Relaxed structures: F-43m AlP(100) on P42/nmc ZrO2(100)

4 cells of AlP(100) on 3 of ZrO2(100), with [010] along [001]; the film is strained by −1.3% and −4.8% in the plane and +3.0% along its normal. The learned potential PET-MAD placed the film on the substrate, for up to three pairs of terminations. DFT then relaxed up to 6 Å on each side of the interface, with the rest of the substrate held and the rest of the film rigid, and the same atoms of each slab alone.

The interface (28 Al, 66 O, 28 P and 33 Zr atoms), relaxed in r2SCAN+rVV10:
155
Lattice="0 5.2012 0 -10.7875 0 0 0 0 51.2" pbc="T T F"
O -8.991 0.977 6.837
O -5.395 0.977 6.837
O -1.799 0.977 6.837
O -8.99 3.428 6.892
O -5.395 3.428 6.892
O -1.799 3.428 6.892
Zr -7.192 2.107 7.176
Zr -3.596 2.107 7.176
Zr 0 2.107 7.176
Zr -8.989 4.759 8.442
Zr -5.393 4.759 8.442
Zr -1.797 4.759 8.442
O -10.786 0.749 8.696
O -7.19 0.749 8.696
O -3.594 0.749 8.696
O -7.193 3.389 8.729
O -3.597 3.389 8.729
O -0.001 3.389 8.729
O -8.992 4.185 10.505
O -5.396 4.185 10.505
O -1.8 4.185 10.505
O -8.989 1.598 10.66
O -5.393 1.598 10.66
O -1.797 1.598 10.66
Zr -10.785 2.546 10.663
Zr -7.189 2.546 10.663
Zr -3.593 2.546 10.663
Zr -8.99 0 12.348
Zr -5.394 0 12.348
Zr -1.798 0 12.348
O -7.192 1.041 12.348
O -3.596 1.041 12.348
O 0 1.041 12.348
O -7.192 3.642 12.348
O -3.596 3.642 12.348
O 0 3.642 12.348
O -8.99 1.559 14.146
O -5.394 1.559 14.146
O -1.798 1.559 14.146
Zr -7.192 2.601 14.146
Zr -3.596 2.601 14.146
Zr 0 2.601 14.146
O -8.99 4.16 14.146
O -5.394 4.16 14.146
O -1.798 4.16 14.146
Zr -8.99 0 15.943
Zr -5.394 0 15.943
Zr -1.798 0 15.943
O -7.192 1.041 15.943
O -3.596 1.041 15.943
O 0 1.041 15.943
O -7.192 3.642 15.943
O -3.596 3.642 15.943
O 0 3.642 15.943
O -8.99 1.559 17.741
O -5.394 1.559 17.741
O -1.798 1.559 17.741
Zr -7.192 2.601 17.741
Zr -3.596 2.601 17.741
Zr 0 2.601 17.741
O -8.99 4.16 17.741
O -5.394 4.16 17.741
O -1.798 4.16 17.741
Zr -8.99 0 19.539
Zr -5.394 0 19.539
Zr -1.798 0 19.539
O -7.192 1.041 19.539
O -3.596 1.041 19.539
O 0 1.041 19.539
O -7.192 3.642 19.539
O -3.596 3.642 19.539
O 0 3.642 19.539
O -8.912 1.573 21.29
Zr -7.157 2.596 21.289
O -9.091 4.148 21.332
O -5.295 4.185 21.33
O -5.347 1.544 21.406
O -1.865 1.574 21.363
Zr -10.762 2.563 21.352
Zr -3.591 2.667 21.373
O -1.885 4.164 21.354
O -10.76 0.878 22.757
O -7.159 3.777 22.925
Zr -1.735 0.001 23.131
Zr -8.904 0.055 23.133
O -7.115 1.198 23.196
O -0.176 3.578 23.2
Zr -5.351 5.198 23.154
O -3.714 3.665 23.296
O -3.526 1.073 23.399
O -9.124 1.568 24.666
Zr -7.297 2.681 24.747
O -8.871 4.079 24.796
O -1.394 1.414 24.938
Zr -10.568 2.864 25.036
O -6.056 4.436 24.958
Zr -3.362 2.525 25.078
O -1.881 4.101 25.135
O -5.299 1.714 25.19
Al -1.416 0.163 26.337
Al -5.842 0.369 26.325
P -7.553 1.651 27.293
P -10.439 4.195 27.34
P -4.549 4.031 27.418
P -2.534 1.698 27.572
Al -8.941 0.305 28.669
Al -6.159 2.881 28.74
Al -0.937 2.902 28.83
Al -3.604 0.227 29
P -10.294 1.571 30.144
P -7.605 4.181 30.109
P -4.975 1.579 30.293
P -2.187 4.171 30.33
Al -6.315 0.244 31.632
Al -0.829 0.311 31.643
Al -8.95 2.887 31.579
Al -3.582 2.86 31.66
P -7.618 1.574 33.039
P -2.224 1.574 33.039
P -10.315 4.174 33.039
P -4.921 4.174 33.039
Al -8.966 0.274 34.445
Al -3.573 0.274 34.445
Al -6.269 2.874 34.445
Al -0.876 2.874 34.445
P -10.315 1.574 35.851
P -4.921 1.574 35.851
P -7.618 4.174 35.851
P -2.224 4.174 35.851
Al -6.269 0.274 37.258
Al -0.876 0.274 37.258
Al -8.966 2.874 37.258
Al -3.573 2.874 37.258
P -7.618 1.574 38.664
P -2.224 1.574 38.664
P -10.315 4.174 38.664
P -4.921 4.174 38.664
Al -8.967 0.274 40.055
Al -3.573 0.274 40.055
Al -6.271 2.876 40.08
Al -0.877 2.876 40.08
P -10.305 1.559 41.467
P -4.911 1.559 41.467
P -7.627 4.192 41.471
P -2.233 4.192 41.471
Al -6.267 0.276 42.907
Al -0.873 0.276 42.907
Al -8.966 2.875 42.887
Al -3.573 2.875 42.887
P -10.513 3.96 44.348
P -5.119 3.96 44.348
Al -8.959 0.273 44.381
Al -3.565 0.273 44.381
P -7.412 1.795 44.35
P -2.019 1.795 44.35

The strained slab of F-43m AlP(100) alone (28 Al and 28 P atoms), relaxed in r2SCAN+rVV10:
56
Lattice="0 5.2012 0 -10.7875 0 0 0 0 30.24" pbc="T T F"
Al -6.299 0.251 6.493
Al -0.907 0.251 6.494
P -7.85 1.777 6.603
P -2.459 1.777 6.603
P -10.139 3.931 6.602
P -4.743 3.931 6.601
Al -8.995 0.254 8.055
Al -3.602 0.254 8.055
Al -6.296 2.854 8.078
Al -0.904 2.853 8.078
P -10.346 1.542 9.492
P -4.952 1.541 9.493
P -7.642 4.167 9.492
P -2.248 4.168 9.492
Al -6.296 0.252 10.906
Al -0.902 0.253 10.906
Al -8.993 2.853 10.892
Al -3.599 2.853 10.892
P -7.645 1.552 12.306
P -2.251 1.552 12.306
P -10.342 4.152 12.306
P -4.948 4.152 12.306
Al -8.993 0.252 13.713
Al -3.6 0.252 13.713
Al -6.296 2.852 13.713
Al -0.903 2.852 13.713
P -10.342 1.552 15.119
P -4.948 1.552 15.119
P -7.645 4.152 15.119
P -2.251 4.152 15.119
Al -6.296 0.252 16.525
Al -0.903 0.252 16.525
Al -8.993 2.852 16.525
Al -3.6 2.852 16.525
P -7.645 1.552 17.932
P -2.251 1.552 17.932
P -10.342 4.152 17.932
P -4.948 4.152 17.932
Al -8.994 0.252 19.322
Al -3.6 0.252 19.322
Al -6.298 2.854 19.347
Al -0.904 2.854 19.347
P -10.332 1.537 20.735
P -4.938 1.537 20.735
P -7.654 4.17 20.738
P -2.26 4.17 20.738
Al -6.294 0.254 22.174
Al -0.9 0.254 22.174
Al -8.993 2.853 22.155
Al -3.6 2.853 22.155
Al -8.986 0.251 23.649
Al -3.592 0.251 23.649
P -7.439 1.773 23.618
P -2.046 1.773 23.618
P -10.54 3.938 23.616
P -5.146 3.938 23.616
